Relaxed structures from a DFT study of these cases:
- the reaction O-H* + Hf(NMe2)4 → O-Hf(NMe2)3* + HNMe2 (Hf(NMe2)4 = tetrakis(dimethylamido)hafnium) on a disordered RuO2 layer on Ru(0001), with 3.8 OH per nm² (a model of ruthenium's native oxide)
- tetrakis(dimethylamido)hafnium adsorbed on a disordered RuO2 layer on Ru(0001), with 3.8 OH per nm² (a model of ruthenium's native oxide)
- the reaction Hf(NMe2)4 → C8H23HfN4* + H* (by C-H scission; Hf(NMe2)4 = tetrakis(dimethylamido)hafnium) on a disordered RuO2 layer on Ru(0001), with 3.8 OH per nm² (a model of ruthenium's native oxide)

They can include metastable forms and reference structures, such as a clean host or a free molecule. Learned potentials proposed many of the starting structures, and made any amorphous part.

A slab (C8H30HfN4O35Ru91, net moment 0.2 μB), relaxed in r2SCAN+rVV10 with the first 25 atoms held:
169
Lattice="13.485 0 0 -6.7425 11.6784 0 0 0 32.5" pbc="T T F"
Ru 1.348 0.779 6
Ru 4.045 0.779 6
Ru 6.742 0.779 6
Ru 9.44 0.779 6
Ru 12.136 0.779 6
Ru 0 3.114 6
Ru 2.697 3.114 6
Ru 5.394 3.114 6
Ru 8.091 3.114 6
Ru 10.788 3.114 6
Ru -1.348 5.45 6
Ru 1.348 5.45 6
Ru 4.045 5.45 6
Ru 6.742 5.45 6
Ru 9.44 5.45 6
Ru -2.697 7.786 6
Ru 0 7.786 6
Ru 2.697 7.786 6
Ru 5.394 7.786 6
Ru 8.091 7.786 6
Ru -4.045 10.121 6
Ru -1.348 10.121 6
Ru 1.348 10.121 6
Ru 4.045 10.121 6
Ru 6.742 10.121 6
Ru 5.385 1.561 8.031
Ru 1.339 3.9 8.026
Ru 4.038 3.902 8.041
Ru 9.431 3.88 8.016
Ru -2.681 6.225 8.021
Ru -0.018 6.245 8.035
Ru 2.727 6.232 8.046
Ru -4.046 8.545 8.043
Ru 1.35 8.568 8.034
Ru 6.746 8.558 8.019
Ru -5.371 10.918 8.04
Ru -2.7 10.89 8.04
Ru 0.005 1.537 8.069
Ru 8.097 1.548 8.067
Ru 10.782 1.543 8.074
Ru 2.668 1.563 8.074
Ru -1.36 3.894 8.055
Ru 6.744 3.882 8.06
Ru 5.409 6.208 8.07
Ru 8.074 6.239 8.056
Ru -1.347 8.57 8.051
Ru 4.074 8.593 8.061
Ru -0.001 10.893 8.062
Ru 2.714 10.885 8.101
Ru 5.395 10.915 8.069
Ru 9.437 5.425 10.032
Ru 1.345 5.529 10.03
Ru 6.68 0.753 10.114
Ru 4.037 0.873 10.11
Ru 5.386 3.087 10.112
Ru 8.101 3.058 10.117
Ru 10.742 3.092 10.057
Ru -0.031 3.188 10.074
Ru 2.606 3.173 10.128
Ru 6.773 5.365 10.145
Ru -2.69 7.737 10.087
Ru 5.424 7.695 10.135
Ru -0.018 7.797 10.116
Ru 2.772 7.792 10.083
Ru 8.168 7.78 10.141
Ru -3.992 10.065 10.105
Ru 6.828 10.256 10.064
Ru 1.314 0.835 10.218
Ru 9.43 0.847 10.199
Ru 12.169 0.81 10.188
Ru -1.302 5.437 10.162
Ru 4.102 5.455 10.152
Ru 1.25 10.025 10.15
Ru -1.3 10.124 10.161
Ru 4.255 10.052 10.278
O 2.61 10.766 11.386
O -0.597 4.266 11.765
O -2.704 9.884 11.825
O 8.851 2.167 11.919
O 9.501 5.106 11.939
O 6.562 0.578 12.038
O 4.006 1.312 11.995
O 1.203 6.094 11.993
O 5.705 7.391 12.039
O 2.979 7.973 12.039
O 2.26 3.472 12.101
O 11.9 1.104 12.219
O 8.44 7.658 12.164
Ru 6.826 8.939 12.24
O 5.084 9.958 12.229
O 1.301 1.016 12.254
O 6.874 4.875 12.278
Ru -3.905 11.507 12.343
Ru 4.133 3.26 12.358
O 4.178 5.277 12.356
Ru 6.525 11.359 12.383
Ru 6.844 2.466 12.494
Ru -2.985 8.037 12.629
Ru -2.145 5.491 12.698
Ru -0.25 7.492 12.682
Ru 1.699 9.372 12.677
Ru -0.8 10.437 12.788
O -5.39 10.263 12.922
Ru 0.866 4.54 13.132
Ru 2.713 6.445 13.243
O 10.988 3.668 13.287
Ru 8.278 5.868 13.254
Ru 5.764 6.06 13.46
O -1.422 8.696 13.595
O 5.34 2.798 13.651
Ru 12.078 2.11 13.821
Ru 9.32 2.755 13.751
O -0.534 5.819 13.776
O -3.378 6.529 13.822
O 1.331 7.828 13.833
O 0.773 10.566 13.806
O -2.437 11.269 13.879
H 4.569 0.498 14.101
H 7.751 0.725 14.099
O 0.145 3.019 14.084
O 7.662 1.695 14.232
O 4.256 6.942 14.248
O 8.432 4.259 14.288
O 12.976 0.329 14.407
O 2.31 4.887 14.569
O 7.18 6.989 14.565
H 0.364 0.553 14.759
O 10.575 1.943 14.911
H 5.729 4.009 14.991
H 6.375 9.159 15.136
O 5.863 4.955 15.16
H 1.897 5.233 15.371
H -4.222 8.048 15.61
H 4.914 9.969 15.736
H 4.649 7.638 15.751
C 5.742 9.31 16.01
H 10.478 4.268 16.252
H -3.328 6.016 16.291
Hf 6.92 6.304 16.541
N 5.255 8.007 16.504
C -4.291 8.428 16.631
H -4.508 9.505 16.57
H 8.86 2.737 16.651
N 8.533 4.8 16.818
C 9.948 5.069 16.78
H 6.339 9.794 16.784
H 4.126 4.854 16.924
H 7.184 3.222 17.043
H -3.299 8.326 17.098
C 8.237 3.448 17.206
N 8.168 7.732 17.383
H 3.644 8.956 17.512
C 4.422 8.207 17.698
H 10.351 5.104 17.803
C 4.555 4.7 17.916
N 5.835 5.361 18.025
H 3.956 7.269 17.988
H 4.649 3.614 18.077
H 8.463 3.302 18.273
H 5.043 8.556 18.525
H 3.843 5.066 18.673
C 8.067 8.265 18.722
H 7.895 9.353 18.705
H 7.244 7.808 19.274
H -4.492 8.103 19.296
C 6.391 5.198 19.35
H 7.405 5.605 19.409
H 6.452 4.134 19.627
H 5.781 5.695 20.121

A slab (C8H30HfN4O35Ru91, net moment 5.3 μB), relaxed in r2SCAN+rVV10 with the first 25 atoms held:
169
Lattice="13.485 0 0 -6.7425 11.6784 0 0 0 32.5" pbc="T T F"
Ru 1.348 0.779 6
Ru 4.045 0.779 6
Ru 6.742 0.779 6
Ru 9.44 0.779 6
Ru 12.136 0.779 6
Ru 0 3.114 6
Ru 2.697 3.114 6
Ru 5.394 3.114 6
Ru 8.091 3.114 6
Ru 10.788 3.114 6
Ru -1.348 5.45 6
Ru 1.348 5.45 6
Ru 4.045 5.45 6
Ru 6.742 5.45 6
Ru 9.44 5.45 6
Ru -2.697 7.786 6
Ru 0 7.786 6
Ru 2.697 7.786 6
Ru 5.394 7.786 6
Ru 8.091 7.786 6
Ru -4.045 10.121 6
Ru -1.348 10.121 6
Ru 1.348 10.121 6
Ru 4.045 10.121 6
Ru 6.742 10.121 6
Ru 5.386 1.563 8.024
Ru 1.338 3.897 8.025
Ru 6.748 3.875 8.045
Ru 9.424 3.879 8.032
Ru -2.674 6.218 8.031
Ru -0.028 6.24 8.041
Ru 2.724 6.237 8.045
Ru 8.088 6.243 8.038
Ru -4.041 8.545 8.041
Ru -1.352 8.563 8.042
Ru 1.349 8.566 8.03
Ru 6.746 8.558 8.019
Ru -5.37 10.918 8.034
Ru -2.708 10.893 8.035
Ru 0.007 1.534 8.082
Ru 10.785 1.533 8.088
Ru 2.668 1.561 8.068
Ru 8.102 1.551 8.076
Ru -1.357 3.902 8.065
Ru 4.046 3.902 8.05
Ru 5.398 6.224 8.054
Ru 4.073 8.598 8.068
Ru -0.004 10.897 8.055
Ru 2.717 10.887 8.094
Ru 5.392 10.921 8.064
Ru 9.438 5.413 10.04
Ru 1.346 5.521 10.022
Ru 6.824 10.25 10.047
Ru 6.669 0.746 10.097
Ru 4.039 0.869 10.105
Ru 5.385 3.087 10.108
Ru 10.738 3.091 10.07
Ru -0.022 3.181 10.079
Ru 2.627 3.174 10.115
Ru 6.763 5.406 10.077
Ru 4.089 5.465 10.143
Ru -2.695 7.718 10.088
Ru 5.42 7.714 10.139
Ru -0.022 7.804 10.108
Ru 2.769 7.8 10.089
Ru 8.164 7.782 10.13
Ru 1.248 10.029 10.131
Ru -3.974 10.052 10.11
Ru -1.306 10.12 10.128
Ru 1.32 0.828 10.235
Ru 12.174 0.845 10.235
Ru 9.422 0.857 10.233
Ru 8.112 3.032 10.164
Ru -1.301 5.446 10.264
Ru 4.245 10.073 10.282
O 2.585 10.749 11.395
O -0.63 4.185 11.794
O 8.895 2.127 11.906
O 9.49 4.981 11.949
O -2.796 9.77 11.856
O 6.489 0.514 11.999
O 4.016 1.31 11.986
O 6.714 5.102 12.04
O 1.19 6.045 11.981
O 2.327 3.458 12.083
O 5.608 7.489 12.072
O 8.449 7.632 12.148
O 2.968 7.967 12.062
O 12.014 1.187 12.214
Ru 6.825 8.96 12.236
O 5.103 10.02 12.225
O 1.358 1.04 12.257
Ru 6.549 11.412 12.343
Ru -3.887 11.494 12.344
Ru 4.196 3.241 12.384
O 4.129 5.294 12.361
Ru 6.958 2.313 12.629
Ru -0.311 7.39 12.649
Ru 1.637 9.328 12.63
Ru -3.012 7.895 12.651
Ru -0.88 10.339 12.741
Ru -2.195 5.294 12.806
O -5.386 10.274 12.885
Ru 0.911 4.487 13.117
Ru 8.148 5.804 13.126
Ru 2.661 6.449 13.235
Ru 5.714 6.076 13.442
O -1.453 8.601 13.589
O 5.377 2.644 13.666
O 7.915 3.923 13.742
O 10.977 3.579 13.812
O -0.529 5.732 13.792
O -3.46 6.382 13.827
O 1.256 7.798 13.798
O 0.699 10.509 13.764
O 0.273 2.989 13.903
O -2.443 11.23 13.868
H 7.802 0.397 14.024
H 4.601 0.452 14.077
Ru 12.247 1.992 14.149
Ru 9.256 2.61 14.063
O 7.689 1.366 14.242
O 7.178 6.924 14.35
O 13.043 0.14 14.39
O 4.225 7.034 14.464
O 10.487 1.17 14.583
O 2.315 4.882 14.574
H 5.619 3.965 14.688
H 5.612 11.292 14.832
O 5.546 4.9 14.957
H 3.11 10.575 14.991
H 4.182 6.495 15.27
H 1.868 5.224 15.359
H 4.38 9.408 15.404
H 9.871 4.923 15.784
C 3.637 10.102 15.822
H -0.07 4.314 15.888
H 1.239 2.223 16.075
N 9.15 2.951 16.091
H 8.14 4.808 16.108
N -0.862 2.386 16.231
H 7.043 2.666 16.256
H -1.776 4.301 16.275
C 9.12 4.397 16.372
H 2.915 9.49 16.383
H 0.41 0.711 16.469
C -0.824 3.829 16.511
C 0.415 1.783 16.647
H 8.001 1.248 16.677
Hf 10.761 1.463 16.661
C 7.97 2.342 16.737
N 4.257 11.113 16.666
H 5.889 9.92 17.28
H 9.297 4.574 17.438
H -0.576 4 17.563
H 0.574 1.98 17.712
C 5.062 10.5 17.712
H 7.959 2.637 17.79
H 4.469 9.813 18.332
H 5.489 11.259 18.373
N 10.412 1.704 18.684
H 11.055 3.712 18.765
H 2.84 11.477 19
C 10.573 2.958 19.391
C 9.741 0.738 19.532
H 9.606 3.371 19.721
H 8.758 1.108 19.862
H 11.192 2.836 20.293
H 10.323 0.522 20.44

A slab (H6O35Ru91, net moment 3.1 μB), relaxed in r2SCAN+rVV10 with the first 25 atoms held:
132
Lattice="13.485 0 0 -6.7425 11.6784 0 0 0 32.5" pbc="T T F"
Ru 1.348 0.779 6
Ru 4.045 0.779 6
Ru 6.742 0.779 6
Ru 9.44 0.779 6
Ru 12.136 0.779 6
Ru 0 3.114 6
Ru 2.697 3.114 6
Ru 5.394 3.114 6
Ru 8.091 3.114 6
Ru 10.788 3.114 6
Ru -1.348 5.45 6
Ru 1.348 5.45 6
Ru 4.045 5.45 6
Ru 6.742 5.45 6
Ru 9.44 5.45 6
Ru -2.697 7.786 6
Ru 0 7.786 6
Ru 2.697 7.786 6
Ru 5.394 7.786 6
Ru 8.091 7.786 6
Ru -4.045 10.121 6
Ru -1.348 10.121 6
Ru 1.348 10.121 6
Ru 4.045 10.121 6
Ru 6.742 10.121 6
Ru 5.386 1.56 8.03
Ru 1.338 3.899 8.025
Ru 4.034 3.901 8.04
Ru 9.433 3.878 8.013
Ru -2.68 6.225 8.022
Ru -0.018 6.245 8.034
Ru -4.043 8.544 8.041
Ru 1.354 8.567 8.037
Ru 6.743 8.558 8.016
Ru -5.371 10.917 8.036
Ru -2.7 10.889 8.038
Ru 0.006 1.536 8.07
Ru 8.098 1.548 8.067
Ru 10.782 1.544 8.074
Ru 2.665 1.564 8.074
Ru -1.36 3.895 8.058
Ru 6.745 3.881 8.061
Ru 2.73 6.236 8.053
Ru 5.41 6.207 8.073
Ru 8.074 6.238 8.053
Ru -1.346 8.57 8.051
Ru 4.072 8.59 8.066
Ru 0 10.893 8.06
Ru 2.714 10.888 8.103
Ru 5.394 10.913 8.067
Ru 9.438 5.42 10.033
Ru 1.346 5.528 10.029
Ru 6.683 0.755 10.113
Ru 4.034 0.872 10.1
Ru 5.384 3.089 10.106
Ru 8.096 3.06 10.116
Ru 10.742 3.093 10.058
Ru -0.031 3.19 10.075
Ru 2.602 3.17 10.137
Ru 6.774 5.36 10.147
Ru -2.688 7.738 10.089
Ru 5.43 7.696 10.141
Ru -0.015 7.798 10.114
Ru 2.776 7.793 10.1
Ru 8.166 7.783 10.126
Ru 1.252 10.028 10.149
Ru -3.988 10.063 10.103
Ru 6.829 10.25 10.059
Ru 1.306 0.833 10.232
Ru 12.164 0.81 10.185
Ru 9.432 0.851 10.201
Ru -1.301 5.438 10.166
Ru 4.102 5.454 10.159
Ru -1.299 10.128 10.157
Ru 4.258 10.051 10.281
O 2.612 10.77 11.384
O -0.581 4.279 11.769
O -2.714 9.894 11.818
O 6.572 0.573 12.037
O 3.988 1.314 11.975
O 8.869 2.186 11.953
O 9.5 5.129 11.95
O 1.192 6.101 11.996
O 5.699 7.393 12.041
O 2.242 3.478 12.105
O 8.46 7.663 12.122
O 2.993 7.967 12.072
O 11.894 1.099 12.207
Ru 6.825 8.928 12.246
O 5.087 9.961 12.226
O 1.298 1.026 12.265
Ru 4.113 3.275 12.344
O 6.883 4.804 12.283
Ru -3.913 11.509 12.341
O 4.159 5.293 12.399
Ru 6.529 11.358 12.37
Ru 6.849 2.47 12.459
Ru -2.993 8.05 12.631
Ru -2.152 5.516 12.707
Ru -0.27 7.507 12.678
Ru 1.699 9.381 12.673
Ru -0.8 10.444 12.788
O -5.394 10.261 12.919
Ru 0.865 4.564 13.151
O 10.989 3.682 13.275
Ru 8.248 5.877 13.252
Ru 2.667 6.456 13.252
Ru 5.79 5.992 13.482
O 5.331 2.747 13.561
O -1.43 8.711 13.593
Ru 12.065 2.11 13.808
Ru 9.314 2.798 13.77
O -0.541 5.841 13.782
O -3.389 6.55 13.816
O 1.305 7.838 13.823
O 0.769 10.568 13.798
O -2.443 11.268 13.862
O 0.122 3.033 14.047
H 4.552 0.487 14.134
H 7.745 0.782 14.135
O 7.649 1.752 14.233
O 8.434 4.303 14.332
O 7.138 7.063 14.312
O 12.904 0.306 14.37
O 4.282 6.996 14.413
O 2.274 4.922 14.603
H 0.252 0.443 14.842
O 10.56 1.961 14.886
H 6.388 4.179 15.014
O 5.67 4.832 14.985
H 4.229 6.628 15.307
H 1.844 5.247 15.405

A slab (C6H23HfN3O35Ru91, net moment 0.3 μB), relaxed in r2SCAN+rVV10 with the first 25 atoms held:
159
Lattice="13.485 0 0 -6.7425 11.6784 0 0 0 32.5" pbc="T T F"
Ru 1.348 0.779 6
Ru 4.045 0.779 6
Ru 6.742 0.779 6
Ru 9.44 0.779 6
Ru 12.136 0.779 6
Ru 0 3.114 6
Ru 2.697 3.114 6
Ru 5.394 3.114 6
Ru 8.091 3.114 6
Ru 10.788 3.114 6
Ru -1.348 5.45 6
Ru 1.348 5.45 6
Ru 4.045 5.45 6
Ru 6.742 5.45 6
Ru 9.44 5.45 6
Ru -2.697 7.786 6
Ru 0 7.786 6
Ru 2.697 7.786 6
Ru 5.394 7.786 6
Ru 8.091 7.786 6
Ru -4.045 10.121 6
Ru -1.348 10.121 6
Ru 1.348 10.121 6
Ru 4.045 10.121 6
Ru 6.742 10.121 6
Ru 5.385 1.563 8.032
Ru -1.36 3.899 8.05
Ru 1.34 3.908 8.027
Ru 4.036 3.901 8.039
Ru 9.429 3.879 8.015
Ru -2.676 6.226 8.023
Ru -0.011 6.244 8.049
Ru 2.722 6.226 8.048
Ru -4.043 8.545 8.038
Ru 1.349 8.57 8.03
Ru 6.745 8.555 8.016
Ru -5.373 10.919 8.041
Ru -2.7 10.889 8.039
Ru 0.006 1.533 8.065
Ru 10.778 1.547 8.072
Ru 2.664 1.561 8.073
Ru 8.096 1.55 8.07
Ru 6.743 3.88 8.063
Ru 5.408 6.207 8.071
Ru 8.073 6.239 8.053
Ru -1.341 8.567 8.054
Ru 4.074 8.592 8.062
Ru -0.002 10.892 8.063
Ru 2.712 10.89 8.102
Ru 5.389 10.914 8.065
Ru 9.435 5.421 10.027
Ru 6.68 0.758 10.114
Ru 4.03 0.876 10.107
Ru 5.385 3.088 10.113
Ru 8.094 3.058 10.123
Ru 10.741 3.1 10.054
Ru -0.036 3.179 10.06
Ru 2.591 3.158 10.125
Ru 6.773 5.366 10.145
Ru 1.361 5.531 10.062
Ru -2.687 7.744 10.085
Ru 5.432 7.7 10.134
Ru 0.007 7.795 10.138
Ru 2.758 7.797 10.07
Ru 8.17 7.781 10.13
Ru -4.002 10.071 10.097
Ru 6.818 10.248 10.054
Ru 1.306 0.831 10.242
Ru 12.158 0.803 10.172
Ru 9.426 0.857 10.203
Ru -1.296 5.435 10.181
Ru 4.098 5.459 10.155
Ru 1.249 10.029 10.151
Ru -1.305 10.115 10.166
Ru 4.25 10.057 10.277
O 2.598 10.792 11.386
O -0.659 4.171 11.754
O -2.659 9.929 11.828
O 9.493 5.075 11.932
O 6.549 0.615 12.046
O 3.994 1.324 11.988
O 8.825 2.215 11.98
O 5.707 7.403 12.049
O 2.976 8.076 12.013
O 2.211 3.439 12.113
O 1.331 5.989 12.072
O 8.444 7.674 12.149
O 11.879 1.093 12.201
Ru 6.826 8.95 12.239
O 5.09 9.972 12.221
O 1.29 1.037 12.279
Ru 4.089 3.288 12.34
O 6.884 4.857 12.28
Ru -3.913 11.513 12.331
O 4.17 5.323 12.363
Ru 6.532 11.368 12.368
Ru 6.821 2.514 12.491
Ru -2.963 8.06 12.6
Ru -2.163 5.447 12.69
Ru -0.14 7.41 12.664
Ru 1.685 9.443 12.693
Ru -0.795 10.499 12.796
O -5.383 10.265 12.921
Ru 0.786 4.389 13.131
Ru 8.284 5.899 13.224
Ru 2.837 6.608 13.3
O 10.972 3.68 13.39
Ru 5.786 6.06 13.459
O -1.353 8.674 13.482
O 5.282 2.79 13.632
O -0.526 5.765 13.744
Ru 12.043 2.063 13.824
Ru 9.269 2.793 13.81
O -3.364 6.543 13.782
O 0.746 10.61 13.844
O 1.383 7.881 13.862
O -2.461 11.266 13.897
H 4.528 0.491 14.151
H 7.684 0.799 14.153
O 0.069 2.999 14.227
O 7.587 1.769 14.27
O 4.325 6.999 14.316
O 12.925 0.27 14.391
O 8.404 4.342 14.427
O 2.272 4.984 14.464
O 7.205 6.993 14.55
H 0.299 0.486 14.782
O 10.503 1.834 14.842
H 5.688 3.913 14.797
O 5.874 4.834 15.074
H 1.872 5.277 15.292
H -4.374 9.081 15.424
H -3.389 7.653 15.795
H -2.468 4.396 16.216
Hf 7.497 5.666 16.176
C -4.079 8.377 16.219
H 6.702 9.094 16.425
H 4.488 6.079 16.627
H 9.19 2.769 16.681
N 8.233 7.744 16.758
H -2.621 6.037 16.856
C 10.578 5 17.027
H -3.575 8.972 16.99
N 9.146 4.859 17.071
H 7.646 3.38 17.293
C 7.282 8.695 17.271
C 8.741 3.498 17.37
C 4.793 5.952 17.666
N 6.221 5.714 17.767
H 7.779 9.541 17.756
H -2.444 4.67 17.967
H 6.588 8.208 17.953
H 4.221 5.113 18.091
H 4.501 6.855 18.224
H 9.01 3.207 18.395
H 7.698 5.415 19.23
C 6.624 5.584 19.153
H 6.101 4.75 19.645
H 6.38 6.491 19.729

A slab (C6H23HfN3O35Ru91, net moment 0.3 μB), relaxed in r2SCAN+rVV10 with the first 25 atoms held:
159
Lattice="13.485 0 0 -6.7425 11.6784 0 0 0 32.5" pbc="T T F"
Ru 1.348 0.779 6
Ru 4.045 0.779 6
Ru 6.742 0.779 6
Ru 9.44 0.779 6
Ru 12.136 0.779 6
Ru 0 3.114 6
Ru 2.697 3.114 6
Ru 5.394 3.114 6
Ru 8.091 3.114 6
Ru 10.788 3.114 6
Ru -1.348 5.45 6
Ru 1.348 5.45 6
Ru 4.045 5.45 6
Ru 6.742 5.45 6
Ru 9.44 5.45 6
Ru -2.697 7.786 6
Ru 0 7.786 6
Ru 2.697 7.786 6
Ru 5.394 7.786 6
Ru 8.091 7.786 6
Ru -4.045 10.121 6
Ru -1.348 10.121 6
Ru 1.348 10.121 6
Ru 4.045 10.121 6
Ru 6.742 10.121 6
Ru 5.384 1.563 8.03
Ru -1.36 3.899 8.049
Ru 1.34 3.908 8.027
Ru 4.036 3.901 8.039
Ru 9.43 3.88 8.014
Ru -2.677 6.225 8.023
Ru -0.011 6.244 8.048
Ru 2.723 6.226 8.048
Ru -4.043 8.545 8.04
Ru 1.349 8.569 8.029
Ru 6.745 8.555 8.018
Ru -5.373 10.919 8.04
Ru -2.701 10.888 8.039
Ru 0.005 1.531 8.065
Ru 10.779 1.546 8.072
Ru 2.663 1.562 8.072
Ru 8.096 1.551 8.068
Ru 6.744 3.882 8.063
Ru 5.409 6.207 8.074
Ru 8.073 6.238 8.055
Ru -1.341 8.568 8.053
Ru 4.075 8.592 8.064
Ru -0.002 10.891 8.061
Ru 2.712 10.89 8.102
Ru 5.389 10.914 8.066
Ru 9.435 5.42 10.031
Ru 6.68 0.758 10.107
Ru 4.029 0.878 10.103
Ru 5.387 3.089 10.111
Ru 8.093 3.06 10.119
Ru 10.741 3.099 10.052
Ru -0.036 3.178 10.058
Ru 2.59 3.157 10.125
Ru 6.773 5.366 10.147
Ru 1.361 5.531 10.062
Ru -2.684 7.742 10.088
Ru 5.433 7.701 10.14
Ru 0.01 7.796 10.138
Ru 2.757 7.796 10.071
Ru 8.167 7.782 10.132
Ru 1.25 10.03 10.148
Ru -4 10.069 10.101
Ru 6.819 10.248 10.056
Ru 1.302 0.834 10.244
Ru 12.157 0.804 10.176
Ru 9.426 0.858 10.203
Ru -1.294 5.434 10.178
Ru 4.098 5.461 10.158
Ru -1.303 10.118 10.165
Ru 4.25 10.057 10.277
O 2.597 10.793 11.385
O -0.661 4.163 11.751
O -2.675 9.947 11.823
O 9.487 5.07 11.936
O 6.55 0.621 12.038
O 3.992 1.329 11.982
O 8.837 2.215 11.975
O 2.976 8.077 12.014
O 2.208 3.437 12.11
O 1.334 5.982 12.073
O 5.713 7.401 12.058
O 11.871 1.103 12.208
O 8.431 7.668 12.153
Ru 6.822 8.954 12.245
O 5.084 9.974 12.22
O 1.279 1.045 12.28
Ru 4.087 3.293 12.336
O 6.88 4.851 12.297
Ru -3.921 11.525 12.333
O 4.167 5.328 12.37
Ru 6.522 11.375 12.367
Ru 6.831 2.524 12.482
Ru -2.983 8.076 12.588
Ru -2.171 5.452 12.678
Ru -0.133 7.406 12.657
Ru 1.683 9.444 12.688
Ru -0.8 10.511 12.789
O -5.392 10.276 12.916
Ru 0.78 4.385 13.13
Ru 8.274 5.894 13.237
Ru 2.838 6.614 13.304
O 10.976 3.704 13.42
O -1.359 8.675 13.45
Ru 5.778 6.065 13.473
O 5.285 2.783 13.624
O -0.531 5.765 13.74
Ru 12.028 2.067 13.841
Ru 9.276 2.792 13.803
O -3.364 6.557 13.755
O 0.74 10.611 13.837
O 1.377 7.884 13.86
O -2.457 11.278 13.889
H 4.532 0.503 14.146
H 7.697 0.778 14.101
O 7.598 1.746 14.233
O 0.07 2.988 14.215
O 4.317 7.01 14.321
O 12.879 0.256 14.385
O 8.411 4.34 14.476
O 2.267 4.982 14.455
O 7.231 6.995 14.549
H 5.595 3.9 14.749
H 0.24 0.432 14.82
O 10.48 1.863 14.873
O 5.776 4.805 15.089
H 1.881 5.269 15.292
H -2.104 5.791 15.927
H -2.803 7.988 15.904
H -4.55 8.347 15.966
Hf 7.427 5.533 16.147
H 6.703 8.585 16.177
H 7.257 2.481 16.385
N 9.444 6.378 16.446
C -3.74 7.786 16.434
H 10.344 4.499 16.601
C -2.882 5.555 16.665
H 5.155 8.497 17.018
C 6.229 8.285 17.11
H 8.68 2.194 17.392
C 7.696 2.687 17.362
N 6.452 6.879 17.383
H -3.623 8.151 17.465
N 7.804 4.112 17.601
H -2.456 5.752 17.66
H 6.618 8.912 17.926
H 7.069 2.205 18.127
H 4.652 6.712 18.456
C 5.719 6.473 18.565
H 5.817 5.402 18.737
C 8.345 4.385 18.912
H 9.351 3.951 19.03
H 8.418 5.46 19.087
H 6.076 7.004 19.46
H 7.718 3.951 19.705
